Relaxed surfaces of ScCo3Si2 (P6/mmm)

Miller indices refer to the conventional cell with roughly a = 5.0 Å, c = 3.5 Å. A slab's termination, or an adsorbate's site, needn't be the most stable one. Unless it was free, the lattice is the bulk crystal's, which may come from another functional.

A (20-21) slab (24 Co, 8 Sc and 16 Si atoms), relaxed in r2SCAN with the first 22 atoms held:
48
Lattice="8.5906 0 0 -2.9007 9.5531 0 0 0 22.2539" pbc="T T F"
Si 5.69 4.336 9.901
Si 4.24 9.113 9.901
Co -0.028 1.296 10.208
Co -0.753 3.684 10.208
Co 3.542 3.684 10.208
Co -1.478 6.072 10.208
Co -2.203 8.461 10.208
Co 2.092 8.461 10.208
Si 1.395 3.032 10.514
Si -0.056 7.808 10.514
Sc 5.69 1.728 11.127
Sc 4.24 6.504 11.127
Si 1.395 0.423 11.74
Si -0.056 5.2 11.74
Co 2.817 2.16 12.046
Co 2.092 4.548 12.046
Co 6.387 4.548 12.046
Co 1.367 6.936 12.046
Co 0.642 9.324 12.046
Co 4.937 9.324 12.046
Si 4.24 3.896 12.353
Si 2.789 8.672 12.353
Sc 0.249 0.075 7.849
Si 2.926 3.448 7.961
Si 1.49 8.339 7.968
Co 0.876 2.719 8.413
Co -0.649 7.791 8.406
Co 5.758 0.527 8.493
Si 7.222 2.305 8.514
Co 4.977 2.7 8.546
Co 4.156 5.282 8.533
Si 5.801 6.879 8.531
Co 3.586 7.542 8.48
Sc 3.019 0.919 9.388
Sc 1.542 5.676 9.361
Sc -0.203 2.556 12.893
Sc -1.68 7.313 12.865
Si 4.128 1.353 13.723
Co 5.773 2.95 13.721
Co 4.952 5.532 13.708
Si 2.707 5.927 13.74
Co 1.988 0.441 13.848
Co 6.344 0.69 13.774
Co 0.463 5.513 13.841
Co 4.172 7.705 13.761
Si 7.004 4.784 14.293
Si 5.539 9.446 14.286
Sc 1.09 8.157 14.405

A (20-21) slab with H added as an adsorbate (24 Co, 1 H, 8 Sc and 16 Si atoms), relaxed in r2SCAN with the first 25 atoms held:
49
Lattice="8.5906 0 0 -2.9007 9.5531 0 0 0 22.2539" pbc="T T F"
Sc 0.249 0.075 6.599
Si 2.926 3.448 6.711
Si 1.49 8.339 6.718
Co 5.758 0.527 7.243
Co 0.876 2.719 7.163
Co 3.586 7.542 7.23
Co -0.649 7.791 7.156
Si 7.222 2.305 7.264
Co 4.977 2.7 7.296
Co 4.156 5.282 7.283
Si 5.801 6.879 7.281
Sc 3.019 0.919 8.138
Sc 1.542 5.676 8.111
Si 5.69 4.336 8.651
Si 4.24 9.113 8.651
Co -0.028 1.296 8.958
Co -0.753 3.684 8.958
Co 3.542 3.684 8.958
Co -1.478 6.072 8.958
Co -2.203 8.461 8.958
Co 2.092 8.461 8.958
Si 1.395 3.032 9.264
Si -0.056 7.808 9.264
Sc 5.69 1.728 9.877
Sc 4.24 6.504 9.877
Si 1.476 0.405 10.419
Si -0.025 5.254 10.427
Co 2.765 2.163 10.834
Co 2.082 4.575 10.783
Co 6.424 4.553 10.793
Co 1.461 6.965 10.804
Co 0.762 9.385 10.805
Co 5.032 9.353 10.831
Si 2.903 8.694 10.975
Si 4.196 3.876 11.23
Sc -0.136 2.558 11.632
Sc -1.631 7.34 11.669
Co 6.211 0.7 12.457
Si 4.017 1.429 12.536
Co 5.778 2.952 12.495
Co 0.462 5.481 12.544
Co 4.98 5.558 12.476
Si 2.722 5.884 12.502
Co 4.145 7.701 12.491
Co 1.917 0.345 12.574
Si 7.011 4.768 13.049
Sc 1.273 8.223 13.113
Si 5.371 9.54 13.06
H -0.811 8.566 13.369

A (20-21) slab with H added as an adsorbate (24 Co, 1 H, 8 Sc and 16 Si atoms), relaxed in r2SCAN with the first 25 atoms held:
49
Lattice="8.5906 0 0 -2.9007 9.5531 0 0 0 22.2539" pbc="T T F"
Sc 0.249 0.075 6.599
Si 2.926 3.448 6.711
Si 1.49 8.339 6.718
Co 5.758 0.527 7.243
Co 0.876 2.719 7.163
Co 3.586 7.542 7.23
Co -0.649 7.791 7.156
Si 7.222 2.305 7.264
Co 4.977 2.7 7.296
Co 4.156 5.282 7.283
Si 5.801 6.879 7.281
Sc 3.019 0.919 8.138
Sc 1.542 5.676 8.111
Si 5.69 4.336 8.651
Si 4.24 9.113 8.651
Co -0.028 1.296 8.958
Co -0.753 3.684 8.958
Co 3.542 3.684 8.958
Co -1.478 6.072 8.958
Co -2.203 8.461 8.958
Co 2.092 8.461 8.958
Si 1.395 3.032 9.264
Si -0.056 7.808 9.264
Sc 5.69 1.728 9.877
Sc 4.24 6.504 9.877
Si 1.431 0.428 10.433
Si -0.009 5.248 10.423
Co 2.809 2.135 10.812
Co 2.093 4.563 10.785
Co 6.433 4.563 10.789
Co 1.487 6.964 10.798
Co 0.686 9.335 10.78
Co 5 9.349 10.822
Si 2.847 8.75 11.038
Si 4.2 3.858 11.244
Sc -0.189 2.569 11.633
Sc -1.639 7.324 11.603
Si 4.166 1.359 12.451
Co 5.828 2.992 12.541
Co 0.462 5.52 12.543
Co 4.981 5.54 12.464
Si 2.718 5.865 12.519
Co 4.129 7.681 12.466
Co 1.979 0.418 12.558
Co 6.382 0.651 12.612
Si 7.021 4.839 13.053
Sc 1.169 8.162 13.12
Si 5.566 9.324 13.068
H 6.977 2.052 13.199

A (20-21) slab with Cl added as an adsorbate (1 Cl, 24 Co, 8 Sc and 16 Si atoms), relaxed in r2SCAN with the first 25 atoms held:
49
Lattice="8.5906 0 0 -2.9007 9.5531 0 0 0 22.2539" pbc="T T F"
Sc 0.249 0.075 6.599
Si 2.926 3.448 6.711
Si 1.49 8.339 6.718
Co 5.758 0.527 7.243
Co 0.876 2.719 7.163
Co 3.586 7.542 7.23
Co -0.649 7.791 7.156
Si 7.222 2.305 7.264
Co 4.977 2.7 7.296
Co 4.156 5.282 7.283
Si 5.801 6.879 7.281
Sc 3.019 0.919 8.138
Sc 1.542 5.676 8.111
Si 5.69 4.336 8.651
Si 4.24 9.113 8.651
Co -0.028 1.296 8.958
Co -0.753 3.684 8.958
Co 3.542 3.684 8.958
Co -1.478 6.072 8.958
Co -2.203 8.461 8.958
Co 2.092 8.461 8.958
Si 1.395 3.032 9.264
Si -0.056 7.808 9.264
Sc 5.69 1.728 9.877
Sc 4.24 6.504 9.877
Si 1.49 0.381 10.443
Si -0.04 5.256 10.434
Co 2.752 2.169 10.827
Co 2.076 4.575 10.77
Co 6.405 4.558 10.778
Co 1.44 6.961 10.834
Co 5.043 9.34 10.82
Si 2.921 8.669 10.942
Co 0.778 9.393 10.861
Si 4.181 3.892 11.241
Sc -0.098 2.572 11.621
Sc -1.609 7.325 11.711
Co 6.143 0.704 12.403
Si 3.992 1.477 12.534
Co 5.769 2.952 12.475
Co 0.511 5.406 12.544
Co 5.02 5.569 12.485
Si 2.772 5.894 12.465
Co 4.182 7.724 12.491
Co 1.872 0.454 12.622
Si 8.175 0.111 13.035
Si 7.041 4.71 13.021
Sc 1.484 8.296 13.174
Cl -0.752 8.314 14.188

A (20-21) slab with Cl added as an adsorbate (1 Cl, 24 Co, 8 Sc and 16 Si atoms), relaxed in r2SCAN with the first 25 atoms held:
49
Lattice="8.5906 0 0 -2.9007 9.5531 0 0 0 22.2539" pbc="T T F"
Sc 0.249 0.075 6.599
Si 2.926 3.448 6.711
Si 1.49 8.339 6.718
Co 5.758 0.527 7.243
Co 0.876 2.719 7.163
Co 3.586 7.542 7.23
Co -0.649 7.791 7.156
Si 7.222 2.305 7.264
Co 4.977 2.7 7.296
Co 4.156 5.282 7.283
Si 5.801 6.879 7.281
Sc 3.019 0.919 8.138
Sc 1.542 5.676 8.111
Si 5.69 4.336 8.651
Si 4.24 9.113 8.651
Co -0.028 1.296 8.958
Co -0.753 3.684 8.958
Co 3.542 3.684 8.958
Co -1.478 6.072 8.958
Co -2.203 8.461 8.958
Co 2.092 8.461 8.958
Si 1.395 3.032 9.264
Si -0.056 7.808 9.264
Sc 5.69 1.728 9.877
Sc 4.24 6.504 9.877
Si 1.495 0.396 10.388
Si -0.086 5.25 10.528
Co 6.349 4.551 10.741
Co 2.833 2.149 10.8
Co 2.003 4.541 10.8
Co 1.451 6.954 10.82
Co 5.055 9.356 10.84
Co 0.753 9.363 10.868
Si 2.924 8.68 10.95
Si 4.133 3.932 11.238
Sc -0.075 2.5 11.623
Sc -1.609 7.393 11.723
Co 5.7 2.872 12.401
Si 2.793 5.855 12.426
Co 1.799 0.518 12.531
Co 6.205 0.668 12.457
Co 5.046 5.545 12.494
Co 4.185 7.674 12.473
Si 3.961 1.376 12.607
Co 0.499 5.545 12.675
Si 7.041 4.556 12.902
Si 5.36 9.517 13.103
Sc 1.548 8.254 13.203
Cl -0.251 7.021 14.281

A (20-21) slab (24 Co, 8 Sc and 16 Si atoms), relaxed in r2SCAN with the first 25 atoms held:
48
Lattice="8.5906 0 0 -2.9007 9.5531 0 0 0 22.2539" pbc="T T F"
Sc 0.249 0.075 6.599
Si 2.926 3.448 6.711
Si 1.49 8.339 6.718
Co 5.758 0.527 7.243
Co 0.876 2.719 7.163
Co 3.586 7.542 7.23
Co -0.649 7.791 7.156
Si 7.222 2.305 7.264
Co 4.977 2.7 7.296
Co 4.156 5.282 7.283
Si 5.801 6.879 7.281
Sc 3.019 0.919 8.138
Sc 1.542 5.676 8.111
Si 5.69 4.336 8.651
Si 4.24 9.113 8.651
Co -0.028 1.296 8.958
Co -0.753 3.684 8.958
Co 3.542 3.684 8.958
Co -1.478 6.072 8.958
Co -2.203 8.461 8.958
Co 2.092 8.461 8.958
Si 1.395 3.032 9.264
Si -0.056 7.808 9.264
Sc 5.69 1.728 9.877
Sc 4.24 6.504 9.877
Si 1.456 0.416 10.418
Si -0.015 5.254 10.426
Co 2.815 2.143 10.805
Co 6.433 4.549 10.793
Co 2.088 4.565 10.787
Co 1.475 6.962 10.804
Co 0.722 9.358 10.803
Co 5.016 9.363 10.829
Si 2.877 8.719 10.998
Si 4.205 3.872 11.223
Sc -0.162 2.563 11.628
Sc -1.658 7.333 11.633
Co 6.296 0.686 12.506
Si 4.078 1.392 12.522
Co 5.795 2.94 12.488
Co 0.448 5.511 12.549
Co 4.972 5.54 12.473
Si 2.71 5.869 12.521
Co 4.119 7.686 12.478
Co 1.925 0.425 12.552
Si 7.007 4.77 13.051
Sc 1.203 8.189 13.111
Si 5.477 9.411 13.076

A (20-21) slab (24 Co, 8 Sc and 16 Si atoms), relaxed in HSE06+D4 with the first 25 atoms held:
48
Lattice="8.5906 0 0 -2.9007 9.5531 0 0 0 22.2539" pbc="T T F"
Sc 0.249 0.075 6.599
Si 2.926 3.448 6.711
Si 1.49 8.339 6.718
Co 5.758 0.527 7.243
Co 0.876 2.719 7.163
Co 3.586 7.542 7.23
Co -0.649 7.791 7.156
Si 7.222 2.305 7.264
Co 4.977 2.7 7.296
Co 4.156 5.282 7.283
Si 5.801 6.879 7.281
Sc 3.019 0.919 8.138
Sc 1.542 5.676 8.111
Si 5.69 4.336 8.651
Si 4.24 9.113 8.651
Co -0.028 1.296 8.958
Co -0.753 3.684 8.958
Co 3.542 3.684 8.958
Co -1.478 6.072 8.958
Co -2.203 8.461 8.958
Co 2.092 8.461 8.958
Si 1.395 3.032 9.264
Si -0.056 7.808 9.264
Sc 5.69 1.728 9.877
Sc 4.24 6.504 9.877
Si 1.423 0.396 10.418
Si -0.058 5.261 10.429
Co 2.76 2.123 10.78
Co 6.38 4.53 10.752
Co 2.028 4.55 10.75
Co 1.442 6.96 10.798
Co 0.672 9.329 10.794
Co 4.969 9.355 10.787
Si 2.84 8.721 10.961
Si 4.162 3.861 11.199
Sc -0.27 2.542 11.533
Sc -1.714 7.319 11.563
Si 4.043 1.373 12.417
Si 2.652 5.84 12.411
Co 4.025 7.646 12.412
Co 1.875 0.412 12.542
Co 6.237 0.654 12.473
Co 5.744 2.927 12.479
Co 0.407 5.487 12.547
Co 4.92 5.523 12.452
Si 6.932 4.757 12.939
Sc 1.179 8.176 13.04
Si 5.39 9.313 12.985

A (20-21) slab with H added as an adsorbate (24 Co, 1 H, 8 Sc and 16 Si atoms), relaxed in HSE06+D4 with the first 25 atoms held:
49
Lattice="8.5906 0 0 -2.9007 9.5531 0 0 0 22.2539" pbc="T T F"
Sc 0.249 0.075 6.599
Si 2.926 3.448 6.711
Si 1.49 8.339 6.718
Co 5.758 0.527 7.243
Co 0.876 2.719 7.163
Co 3.586 7.542 7.23
Co -0.649 7.791 7.156
Si 7.222 2.305 7.264
Co 4.977 2.7 7.296
Co 4.156 5.282 7.283
Si 5.801 6.879 7.281
Sc 3.019 0.919 8.138
Sc 1.542 5.676 8.111
Si 5.69 4.336 8.651
Si 4.24 9.113 8.651
Co -0.028 1.296 8.958
Co -0.753 3.684 8.958
Co 3.542 3.684 8.958
Co -1.478 6.072 8.958
Co -2.203 8.461 8.958
Co 2.092 8.461 8.958
Si 1.395 3.032 9.264
Si -0.056 7.808 9.264
Sc 5.69 1.728 9.877
Sc 4.24 6.504 9.877
Si 1.449 0.384 10.419
Si -0.077 5.248 10.44
Co 6.363 4.531 10.747
Co 2.019 4.566 10.746
Co 2.715 2.148 10.8
Co 1.414 6.958 10.792
Co 4.987 9.339 10.788
Co 0.725 9.365 10.789
Si 2.869 8.68 10.944
Si 4.145 3.871 11.209
Sc -0.207 2.515 11.54
Sc -1.712 7.318 11.601
Co 6.138 0.668 12.413
Si 3.954 1.397 12.443
Si 2.673 5.875 12.381
Co 4.078 7.68 12.441
Co 5.717 2.925 12.463
Co 0.43 5.452 12.548
Co 4.929 5.543 12.458
Co 1.885 0.288 12.562
Si 6.933 4.733 12.929
Sc 1.236 8.225 13.041
Si 5.272 9.503 12.977
H -0.871 8.464 13.295

A (20-21) slab with Cl added as an adsorbate (1 Cl, 24 Co, 8 Sc and 16 Si atoms), relaxed in HSE06+D4 with the first 25 atoms held:
49
Lattice="8.5906 0 0 -2.9007 9.5531 0 0 0 22.2539" pbc="T T F"
Sc 0.249 0.075 6.599
Si 2.926 3.448 6.711
Si 1.49 8.339 6.718
Co 5.758 0.527 7.243
Co 0.876 2.719 7.163
Co 3.586 7.542 7.23
Co -0.649 7.791 7.156
Si 7.222 2.305 7.264
Co 4.977 2.7 7.296
Co 4.156 5.282 7.283
Si 5.801 6.879 7.281
Sc 3.019 0.919 8.138
Sc 1.542 5.676 8.111
Si 5.69 4.336 8.651
Si 4.24 9.113 8.651
Co -0.028 1.296 8.958
Co -0.753 3.684 8.958
Co 3.542 3.684 8.958
Co -1.478 6.072 8.958
Co -2.203 8.461 8.958
Co 2.092 8.461 8.958
Si 1.395 3.032 9.264
Si -0.056 7.808 9.264
Sc 5.69 1.728 9.877
Sc 4.24 6.504 9.877
Si 1.47 0.373 10.383
Si -0.167 5.223 10.549
Co 6.254 4.528 10.705
Co 2.756 2.138 10.795
Co 1.916 4.527 10.778
Co 1.372 6.944 10.792
Co 5.015 9.339 10.805
Co 0.725 9.354 10.846
Si 2.893 8.648 10.921
Si 4.059 3.918 11.223
Sc -0.131 2.465 11.556
Sc -1.713 7.36 11.59
Si 2.704 5.88 12.317
Co 6.105 0.648 12.393
Co 5.63 2.877 12.391
Co 1.743 0.478 12.524
Si 3.9 1.348 12.508
Co 4.967 5.539 12.481
Co 4.128 7.665 12.451
Co 0.426 5.591 12.676
Si 6.966 4.549 12.803
Si 8.113 0 13.024
Sc 1.509 8.255 13.125
Cl -0.469 7.173 14.063

A (20-21) slab with S added as an adsorbate (24 Co, 1 S, 8 Sc and 16 Si atoms), relaxed in r2SCAN with the first 25 atoms held:
49
Lattice="8.5906 0 0 -2.9007 9.5531 0 0 0 22.2539" pbc="T T F"
Sc 0.249 0.075 6.599
Si 2.926 3.448 6.711
Si 1.49 8.339 6.718
Co 5.758 0.527 7.243
Co 0.876 2.719 7.163
Co 3.586 7.542 7.23
Co -0.649 7.791 7.156
Si 7.222 2.305 7.264
Co 4.977 2.7 7.296
Co 4.156 5.282 7.283
Si 5.801 6.879 7.281
Sc 3.019 0.919 8.138
Sc 1.542 5.676 8.111
Si 5.69 4.336 8.651
Si 4.24 9.113 8.651
Co -0.028 1.296 8.958
Co -0.753 3.684 8.958
Co 3.542 3.684 8.958
Co -1.478 6.072 8.958
Co -2.203 8.461 8.958
Co 2.092 8.461 8.958
Si 1.395 3.032 9.264
Si -0.056 7.808 9.264
Sc 5.69 1.728 9.877
Sc 4.24 6.504 9.877
Si 1.49 0.367 10.472
Si -0.078 5.259 10.539
Co 2.746 2.141 10.844
Co 2.005 4.547 10.828
Co 6.35 4.54 10.751
Co 1.476 6.971 10.779
Co 5.036 9.338 10.797
Co 0.786 9.379 10.805
Si 2.922 8.692 10.955
Si 4.132 3.87 11.269
Sc -0.103 2.525 11.617
Sc -1.713 7.312 11.597
Co 6.297 0.721 12.425
Si 4.058 1.411 12.499
Co 5.786 2.938 12.461
Co 4.995 5.529 12.487
Si 2.738 5.901 12.454
Co 4.204 7.693 12.455
Co 2.024 0.224 12.649
Co 0.426 5.812 12.68
Si 7.066 4.696 12.932
Si 5.429 9.536 13.027
Sc 1.651 8.345 13.262
S -0.589 7.671 13.831

A (20-21) slab with S added as an adsorbate (24 Co, 1 S, 8 Sc and 16 Si atoms), relaxed in HSE06+D4 with the first 25 atoms held:
49
Lattice="8.5906 0 0 -2.9007 9.5531 0 0 0 22.2539" pbc="T T F"
Sc 0.249 0.075 6.599
Si 2.926 3.448 6.711
Si 1.49 8.339 6.718
Co 5.758 0.527 7.243
Co 0.876 2.719 7.163
Co 3.586 7.542 7.23
Co -0.649 7.791 7.156
Si 7.222 2.305 7.264
Co 4.977 2.7 7.296
Co 4.156 5.282 7.283
Si 5.801 6.879 7.281
Sc 3.019 0.919 8.138
Sc 1.542 5.676 8.111
Si 5.69 4.336 8.651
Si 4.24 9.113 8.651
Co -0.028 1.296 8.958
Co -0.753 3.684 8.958
Co 3.542 3.684 8.958
Co -1.478 6.072 8.958
Co -2.203 8.461 8.958
Co 2.092 8.461 8.958
Si 1.395 3.032 9.264
Si -0.056 7.808 9.264
Sc 5.69 1.728 9.877
Sc 4.24 6.504 9.877
Si 1.463 0.342 10.468
Si -0.147 5.252 10.551
Co 6.271 4.526 10.715
Co 2.692 2.123 10.818
Co 1.917 4.523 10.799
Co 1.418 6.959 10.771
Co 4.991 9.324 10.771
Co 0.748 9.359 10.796
Si 2.882 8.67 10.928
Si 4.068 3.871 11.238
Sc -0.167 2.493 11.54
Sc -1.794 7.294 11.529
Co 6.192 0.687 12.386
Si 3.961 1.363 12.43
Co 5.709 2.903 12.426
Si 2.647 5.879 12.352
Co 4.107 7.661 12.424
Co 4.922 5.519 12.475
Co 1.953 0.183 12.637
Co 0.353 5.792 12.682
Si 6.961 4.654 12.832
Si 5.29 9.496 12.964
Sc 1.527 8.308 13.169
S -0.712 7.636 13.766

A (11-21) slab with H added as an adsorbate (30 Co, 1 H, 10 Sc and 20 Si atoms), relaxed in RPBE with the first 35 atoms held:
61
Lattice="6.1908 0 0 0.0581 12.3814 0 0 0 25.2177" pbc="T T F"
Co 0.171 12.268 6.617
Si 2.233 6.015 7.03
Si 0.097 10.013 7
Si 2.383 12.34 7.024
Si 0.195 4.059 7.058
Co 1.022 1.903 7.328
Co 4.409 5.133 7.361
Co 1.125 7.969 7.378
Co 4.382 11.333 7.36
Sc 4.306 2.006 7.506
Sc 4.17 8.13 7.506
Co 2.152 4.092 8.214
Co 2.064 10.336 8.177
Co 3.067 6.262 9.233
Co 6.17 9.31 9.242
Sc 0.15 12.269 9.249
Co 3.07 0.012 9.267
Si 2.048 2.08 9.325
Co 6.187 3.151 9.256
Sc 0.121 6.122 9.304
Si 4.089 10.312 9.335
Si 4.125 4.203 9.365
Si 2.057 8.343 9.367
Co 4.132 2.068 10.327
Co 4.161 8.259 10.327
Si 4.118 0.01 11.359
Co 2.059 1.042 11.359
Si 6.191 2.073 11.359
Sc 2.073 4.137 11.359
Co 5.169 4.137 11.359
Si 4.147 6.2 11.359
Co 2.088 7.232 11.359
Si 6.22 8.264 11.359
Sc 2.102 10.328 11.359
Co 5.198 10.328 11.359
Co 0.001 0.019 12.343
Co 6.207 6.186 12.404
Sc 4.018 2.135 13.388
Si 6.196 4.049 13.351
Si 2.093 6.218 13.424
Co 1.051 8.278 13.424
Sc 4.059 8.412 13.443
Si 0.147 10.383 13.381
Si 2.145 12.289 13.351
Co 1.098 2.001 13.484
Co 4.131 5.112 13.466
Co 4.243 11.356 13.473
Co 1.965 4.197 14.498
Co 2.182 10.293 14.55
Sc 6.178 0.163 15.212
Sc 5.961 6.283 15.215
Co 3.024 0.338 15.328
Co 5.901 3.111 15.344
Co 6.009 9.368 15.331
Co 3.11 6.303 15.46
Si 3.912 4.122 15.646
Si 1.783 8.276 15.637
Si 1.895 2.277 15.696
Si 4.127 10.7 15.75
Co 3.981 8.436 16.056
H 4.258 6.877 16.548

A (11-21) slab with H added as an adsorbate (30 Co, 1 H, 10 Sc and 20 Si atoms), relaxed in RPBE with the first 35 atoms held:
61
Lattice="6.1908 0 0 0.0581 12.3814 0 0 0 25.2177" pbc="T T F"
Co 0.171 12.268 6.617
Si 2.233 6.015 7.03
Si 0.097 10.013 7
Si 2.383 12.34 7.024
Si 0.195 4.059 7.058
Co 1.022 1.903 7.328
Co 4.409 5.133 7.361
Co 1.125 7.969 7.378
Co 4.382 11.333 7.36
Sc 4.306 2.006 7.506
Sc 4.17 8.13 7.506
Co 2.152 4.092 8.214
Co 2.064 10.336 8.177
Co 3.067 6.262 9.233
Co 6.17 9.31 9.242
Sc 0.15 12.269 9.249
Co 3.07 0.012 9.267
Si 2.048 2.08 9.325
Co 6.187 3.151 9.256
Sc 0.121 6.122 9.304
Si 4.089 10.312 9.335
Si 4.125 4.203 9.365
Si 2.057 8.343 9.367
Co 4.132 2.068 10.327
Co 4.161 8.259 10.327
Si 4.118 0.01 11.359
Co 2.059 1.042 11.359
Si 6.191 2.073 11.359
Sc 2.073 4.137 11.359
Co 5.169 4.137 11.359
Si 4.147 6.2 11.359
Co 2.088 7.232 11.359
Si 6.22 8.264 11.359
Sc 2.102 10.328 11.359
Co 5.198 10.328 11.359
Co 0.015 0.004 12.341
Co 6.199 6.192 12.396
Sc 4.008 2.167 13.372
Si 6.203 4.052 13.359
Si 2.1 6.182 13.371
Si 0.139 10.339 13.365
Si 2.172 12.308 13.358
Co 1.1 2.007 13.472
Co 4.139 5.101 13.477
Co 1.087 8.254 13.471
Sc 4.052 8.392 13.455
Co 4.246 11.332 13.467
Co 1.949 4.196 14.539
Co 2.155 10.329 14.552
Sc 6.166 0.127 15.188
Sc 6.043 6.271 15.203
Co 3.106 0.435 15.315
Co 5.764 3.037 15.32
Co 5.957 9.379 15.344
H 4.621 1.685 15.449
Co 3.064 6.459 15.367
Si 1.772 2.281 15.704
Si 3.898 4.351 15.701
Si 4.084 10.728 15.738
Si 1.735 8.374 15.757
Co 3.965 8.471 16.078

A (11-21) slab with Cl added as an adsorbate (1 Cl, 30 Co, 10 Sc and 20 Si atoms), relaxed in RPBE with the first 35 atoms held:
61
Lattice="6.1908 0 0 0.0581 12.3814 0 0 0 25.2177" pbc="T T F"
Co 0.171 12.268 6.617
Si 2.233 6.015 7.03
Si 0.097 10.013 7
Si 2.383 12.34 7.024
Si 0.195 4.059 7.058
Co 1.022 1.903 7.328
Co 4.409 5.133 7.361
Co 1.125 7.969 7.378
Co 4.382 11.333 7.36
Sc 4.306 2.006 7.506
Sc 4.17 8.13 7.506
Co 2.152 4.092 8.214
Co 2.064 10.336 8.177
Co 3.067 6.262 9.233
Co 6.17 9.31 9.242
Sc 0.15 12.269 9.249
Co 3.07 0.012 9.267
Si 2.048 2.08 9.325
Co 6.187 3.151 9.256
Sc 0.121 6.122 9.304
Si 4.089 10.312 9.335
Si 4.125 4.203 9.365
Si 2.057 8.343 9.367
Co 4.132 2.068 10.327
Co 4.161 8.259 10.327
Si 4.118 0.01 11.359
Co 2.059 1.042 11.359
Si 6.191 2.073 11.359
Sc 2.073 4.137 11.359
Co 5.169 4.137 11.359
Si 4.147 6.2 11.359
Co 2.088 7.232 11.359
Si 6.22 8.264 11.359
Sc 2.102 10.328 11.359
Co 5.198 10.328 11.359
Co 6.19 6.222 12.386
Co 0.064 12.376 12.399
Si 2.1 0.063 13.398
Co 1.008 2.085 13.423
Sc 4.075 2.169 13.391
Si 0.021 4.171 13.421
Co 4.135 5.163 13.438
Si 2.05 6.152 13.406
Sc 4.099 8.283 13.433
Si 6.219 10.279 13.373
Co 4.191 11.346 13.45
Co 1.106 8.24 13.469
Co 2.042 10.423 14.454
Co 2.04 4.137 14.553
Sc 6.06 0.083 15.185
Co 3.115 0.154 15.398
Co 6.017 3.087 15.381
Co 3.133 6.33 15.367
Sc 6.14 6.3 15.421
Co 6.13 9.28 15.379
Si 2 2.108 15.571
Si 4.04 4.154 15.584
Si 2.12 8.433 15.6
Si 4.057 10.335 15.59
Co 4.242 8.201 16.389
Cl 5.478 6.975 17.788

A (11-21) slab with Cl added as an adsorbate (1 Cl, 30 Co, 10 Sc and 20 Si atoms), relaxed in RPBE with the first 35 atoms held:
61
Lattice="6.1908 0 0 0.0581 12.3814 0 0 0 25.2177" pbc="T T F"
Co 0.171 12.268 6.617
Si 2.233 6.015 7.03
Si 0.097 10.013 7
Si 2.383 12.34 7.024
Si 0.195 4.059 7.058
Co 1.022 1.903 7.328
Co 4.409 5.133 7.361
Co 1.125 7.969 7.378
Co 4.382 11.333 7.36
Sc 4.306 2.006 7.506
Sc 4.17 8.13 7.506
Co 2.152 4.092 8.214
Co 2.064 10.336 8.177
Co 3.067 6.262 9.233
Co 6.17 9.31 9.242
Sc 0.15 12.269 9.249
Co 3.07 0.012 9.267
Si 2.048 2.08 9.325
Co 6.187 3.151 9.256
Sc 0.121 6.122 9.304
Si 4.089 10.312 9.335
Si 4.125 4.203 9.365
Si 2.057 8.343 9.367
Co 4.132 2.068 10.327
Co 4.161 8.259 10.327
Si 4.118 0.01 11.359
Co 2.059 1.042 11.359
Si 6.191 2.073 11.359
Sc 2.073 4.137 11.359
Co 5.169 4.137 11.359
Si 4.147 6.2 11.359
Co 2.088 7.232 11.359
Si 6.22 8.264 11.359
Sc 2.102 10.328 11.359
Co 5.198 10.328 11.359
Co 6.184 6.216 12.383
Co 0.091 12.362 12.396
Si 0.061 10.245 13.344
Si 2.147 0.091 13.438
Co 0.98 2.099 13.393
Sc 4.083 2.207 13.357
Co 4.114 5.169 13.404
Si 2.041 6.119 13.38
Si 6.196 4.17 13.478
Co 1.145 8.226 13.484
Sc 4.045 8.315 13.454
Co 4.222 11.329 13.475
Co 2.067 10.424 14.459
Co 2.05 4.119 14.568
Sc 6.225 12.331 15.227
Co 3.104 6.403 15.345
Sc 6.142 6.358 15.269
Co 6.068 9.272 15.371
Co 3.192 0.187 15.491
Si 1.94 2.073 15.477
Co 5.972 3.034 15.477
Si 4.081 4.351 15.58
Si 4.035 10.372 15.624
Si 1.979 8.458 15.7
Co 4.171 8.228 16.238
Cl 4.858 1.32 16.825

A (11-21) slab (30 Co, 10 Sc and 20 Si atoms), relaxed in RPBE with the first 35 atoms held:
60
Lattice="6.1908 0 0 0.0581 12.3814 0 0 0 25.2177" pbc="T T F"
Co 0.171 12.268 6.617
Si 2.233 6.015 7.03
Si 0.097 10.013 7
Si 2.383 12.34 7.024
Si 0.195 4.059 7.058
Co 1.022 1.903 7.328
Co 4.409 5.133 7.361
Co 1.125 7.969 7.378
Co 4.382 11.333 7.36
Sc 4.306 2.006 7.506
Sc 4.17 8.13 7.506
Co 2.152 4.092 8.214
Co 2.064 10.336 8.177
Co 3.067 6.262 9.233
Co 6.17 9.31 9.242
Sc 0.15 12.269 9.249
Co 3.07 0.012 9.267
Si 2.048 2.08 9.325
Co 6.187 3.151 9.256
Sc 0.121 6.122 9.304
Si 4.089 10.312 9.335
Si 4.125 4.203 9.365
Si 2.057 8.343 9.367
Co 4.132 2.068 10.327
Co 4.161 8.259 10.327
Si 4.118 0.01 11.359
Co 2.059 1.042 11.359
Si 6.191 2.073 11.359
Sc 2.073 4.137 11.359
Co 5.169 4.137 11.359
Si 4.147 6.2 11.359
Co 2.088 7.232 11.359
Si 6.22 8.264 11.359
Sc 2.102 10.328 11.359
Co 5.198 10.328 11.359
Co 0.002 0.01 12.354
Co 6.21 6.19 12.389
Si 2.152 12.306 13.344
Sc 4.026 2.151 13.42
Si 0.02 4.062 13.351
Si 2.101 6.196 13.392
Co 1.073 8.261 13.446
Si 0.124 10.347 13.377
Co 1.083 2.004 13.488
Co 4.151 5.122 13.461
Sc 4.052 8.391 13.469
Co 4.236 11.35 13.475
Co 1.994 4.183 14.502
Co 2.152 10.314 14.535
Sc 6.178 0.145 15.205
Sc 6.021 6.278 15.209
Co 3.015 0.311 15.334
Co 5.929 3.147 15.359
Co 3.125 6.374 15.387
Co 6.013 9.333 15.354
Si 1.911 2.264 15.691
Si 3.951 4.221 15.658
Si 1.812 8.313 15.691
Si 4.111 10.66 15.721
Co 4.024 8.404 16.087
